Relaxed structures from a DFT study of the aqueous cleavage of the In-As bond of In(OH)2(H2O)-AsH2 (a cluster model of InAs) by water (helped by NH3); 3 further explicit waters

They can include metastable forms and fragments. Learned potentials proposed many of the starting structures.

The reactants' complex (1 As, 17 H, 1 In, 1 N and 7 O atoms, singlet), relaxed in B3LYP-D4 in a continuum of water:
27
pbc="F F F"
O 0.902 0.875 -1.572
In -0.637 -0.59 -1.615
O -0.116 -1.566 0.206
O 1.965 -0.732 1.602
As -0.951 -2.019 -3.766
O -2.211 0.684 -0.991
N 0.878 1.844 0.972
O -1.929 1.718 1.385
O 3.328 -0.099 -0.814
O -1.607 -0.895 2.396
H 0.859 1.456 -2.346
H -0.099 -2.524 0.058
H 2.06 -1.256 2.411
H 1.184 -1.125 1.104
H -2.103 -2.802 -3.138
H 0.085 -3.041 -3.299
H 1.388 2.708 1.171
H -3.067 0.251 -1.121
H 0.908 1.613 -0.062
H -0.119 1.937 1.257
H 1.314 1.046 1.471
H -2.109 1.356 0.456
H -2.569 2.429 1.533
H 2.481 0.265 -1.179
H 3.065 -0.392 0.082
H -1.088 -1.183 1.602
H -1.81 0.043 2.2

The products' complex (1 As, 17 H, 1 In, 1 N and 7 O atoms, singlet), relaxed in B3LYP-D4 in a continuum of water:
27
pbc="F F F"
O -0.645 -1.024 1.752
In -0.238 -1.639 -0.198
O -1.443 -3.133 -0.959
O -0.397 0.045 -1.433
As -3.718 -0.058 0.211
O 2.108 1 -2.045
N 0.891 1.247 1.881
O 3.087 0.097 0.461
O -0.609 2.431 -0.233
O 1.775 -2.148 0.008
H -1.577 -0.744 1.764
H -0.998 -3.987 -0.843
H -0.124 3.052 -0.796
H -1.007 -0.12 -2.167
H -3.656 1.337 -0.397
H -5.242 -0.058 0.289
H 1.197 0.649 -1.893
H 2.581 0.764 -1.22
H -3.697 -0.748 -1.147
H 0.42 1.875 1.195
H 1.81 0.95 1.493
H 2.66 -0.802 0.308
H 3.999 -0.077 0.735
H -0.576 1.561 -0.722
H 1.014 1.717 2.781
H 0.285 0.384 1.975
H 2.099 -2.57 -0.803

An intermediate (1 As, 17 H, 1 In, 1 N and 7 O atoms, singlet), relaxed in B3LYP-D4 in a continuum of water:
27
pbc="F F F"
O 0.742 -1.151 -0.784
In 1.269 -0.443 1.138
O -2.723 0.96 -2.165
O 0.344 2.807 -0.48
As 2.088 -2.044 3.002
O -2.603 -0.138 0.317
N 2.765 1.1 0.421
O -0.348 0.9 1.361
O 0.052 0.859 -2.471
O -1.497 -2.568 -0.489
H 1.453 -1.702 -1.146
H -2.732 0.561 -1.252
H 0.317 0.103 -1.883
H 0.032 2.224 0.257
H 0.816 -2.884 2.894
H 1.487 -1.156 4.091
H -2.315 -1.052 0.087
H -1.792 0.266 0.733
H 2.232 1.876 0.005
H 3.346 1.484 1.172
H -3.235 0.346 -2.712
H -0.467 1.13 2.295
H 3.396 0.731 -0.296
H 0.273 2.215 -1.264
H -0.932 0.853 -2.457
H -1.345 -3.185 0.242
H -0.623 -2.094 -0.615

An intermediate (1 As, 17 H, 1 In, 1 N and 7 O atoms, singlet), relaxed in B3LYP-D4 in a continuum of water:
27
pbc="F F F"
O -1.524 -1.436 -0.861
In -0.035 0.062 -0.542
O -1.429 1.513 0.236
O 0.231 -0.803 1.639
As 1.99 -1.884 -1.129
O -0.971 1.338 2.818
N 1.621 1.451 0.241
O 0.11 0.84 -2.529
O -1.28 -3.024 1.2
O -0.672 3.325 -1.715
H -1.365 -1.864 -1.716
H -2.335 1.231 0.036
H -2.137 -3.084 1.647
H -0.312 -1.63 1.684
H 2.075 -2.413 -2.541
H 3.454 -1.567 -0.932
H -0.293 2.543 -2.19
H -1.24 1.479 1.855
H 2.271 0.974 0.871
H 1.216 2.236 0.758
H 2.172 1.846 -0.525
H 0.995 0.652 -2.877
H -0.203 -0.147 2.241
H -1.798 1.187 3.299
H -1.45 -2.489 0.358
H 1.955 -3.208 -0.404
H -1.044 2.872 -0.92

An intermediate (1 As, 17 H, 1 In, 1 N and 7 O atoms, singlet), relaxed in B3LYP-D4 in a continuum of water:
27
pbc="F F F"
O -0.691 -0.929 1.773
In -0.525 -1.444 -0.257
O -1.296 -3.224 -1.001
O -0.203 0.187 -1.552
As -3.427 -0.431 -0.415
O 2.359 0.988 -2.05
N 0.953 1.249 1.903
O 3.08 -0.022 0.496
O -0.415 2.516 -0.253
O 1.52 -2.004 -0.158
H -1.611 -0.692 1.969
H -2.259 -3.139 -1.068
H 0.09 3.161 -0.77
H -0.846 0.163 -2.277
H -3.764 0.917 0.192
H -4.619 -1.172 0.161
H 1.42 0.688 -1.947
H 2.77 0.711 -1.205
H -4.048 -0.157 -1.771
H 0.533 1.902 1.208
H 1.859 0.899 1.531
H 2.527 -0.847 0.283
H 3.949 -0.342 0.778
H -0.362 1.665 -0.778
H 1.088 1.714 2.804
H 0.295 0.42 1.988
H 1.624 -2.778 0.416
